Relaxed structures: Ba2TlNbO6

In Ba2TlNbO6, every Nb atom was replaced by V or Sb. Each began in the structure of Ba2TlNbO6, and the atoms and the lattice relaxed within its symmetry.

Ba2TlNbO6 (R-3), relaxed in PBEsol (our DFT code):
{"group": "R-3", "cell": {"a": 5.948, "c": 14.42}, "sites": [["Ba", "6c", 0, 0, 0.2502], ["Nb", "3b", 0, 0, 0.5], ["O", "18f", 0.0222, 0.4665, 0.2455], ["Tl", "3a", 0, 0, 0]]}

Ba2TlNbO6 (R-3), relaxed in AM05 (VASP):
{"group": "R-3", "cell": {"a": 5.955, "c": 14.455}, "sites": [["Ba", "6c", 0, 0, 0.2502], ["Nb", "3b", 0, 0, 0.5], ["O", "18f", 0.0225, 0.4678, 0.2453], ["Tl", "3a", 0, 0, 0]]}

Ba2TlNbO6 (R-3), relaxed in LDA (SIESTA):
{"group": "R-3", "cell": {"a": 5.92, "c": 14.294}, "sites": [["Ba", "6c", 0, 0, 0.2502], ["Nb", "3b", 0, 0, 0.5], ["O", "18f", 0.0222, 0.4661, 0.2457], ["Tl", "3a", 0, 0, 0]]}

Ba2TlSbO6 (R-3), relaxed in AM05 (VASP):
{"group": "R-3", "cell": {"a": 5.988, "c": 14.425}, "sites": [["Ba", "6c", 0, 0, 0.2508], ["O", "18f", 0.0219, 0.4604, 0.2463], ["Sb", "3b", 0, 0, 0.5], ["Tl", "3a", 0, 0, 0]]}

Ba2TlSbO6 (R-3), relaxed in r2SCAN (our DFT code):
{"group": "R-3", "cell": {"a": 5.976, "c": 14.496}, "sites": [["Ba", "6c", 0, 0, 0.2503], ["O", "18f", 0.0213, 0.4715, 0.2456], ["Sb", "3b", 0, 0, 0.5], ["Tl", "3a", 0, 0, 0]]}

Ba2TlSbO6 (R-3), relaxed in HSE06 (our DFT code):
{"group": "R-3", "cell": {"a": 5.951, "c": 14.45}, "sites": [["Ba", "6c", 0, 0, 0.2504], ["O", "18f", 0.021, 0.4712, 0.2457], ["Sb", "3b", 0, 0, 0.5], ["Tl", "3a", 0, 0, 0]]}

Ba2TlSbO6 (R-3), relaxed in LDA (SIESTA):
{"group": "R-3", "cell": {"a": 5.979, "c": 14.252}, "sites": [["Ba", "6c", 0, 0, 0.2507], ["O", "18f", 0.0204, 0.4543, 0.2475], ["Sb", "3b", 0, 0, 0.5], ["Tl", "3a", 0, 0, 0]]}

Ba2TlVO6 (R-3), held on the lattice of Ba2TlNbO6, relaxed in PBEsol (our DFT code):
{"group": "R-3", "cell": {"a": 5.948, "c": 14.42}, "sites": [["Ba", "6c", 0, 0, 0.2508], ["O", "18f", 0.0325, 0.4856, 0.2429], ["Tl", "3a", 0, 0, 0], ["V", "3b", 0, 0, 0.5]]}

Ba2TlVO6 (R-3), held on the lattice of Ba2TlNbO6, relaxed in r2SCAN (our DFT code):
{"group": "R-3", "cell": {"a": 5.971, "c": 14.54}, "sites": [["Ba", "6c", 0, 0, 0.2504], ["O", "18f", 0.0311, 0.5065, 0.2426], ["Tl", "3a", 0, 0, 0], ["V", "3b", 0, 0, 0.5]]}
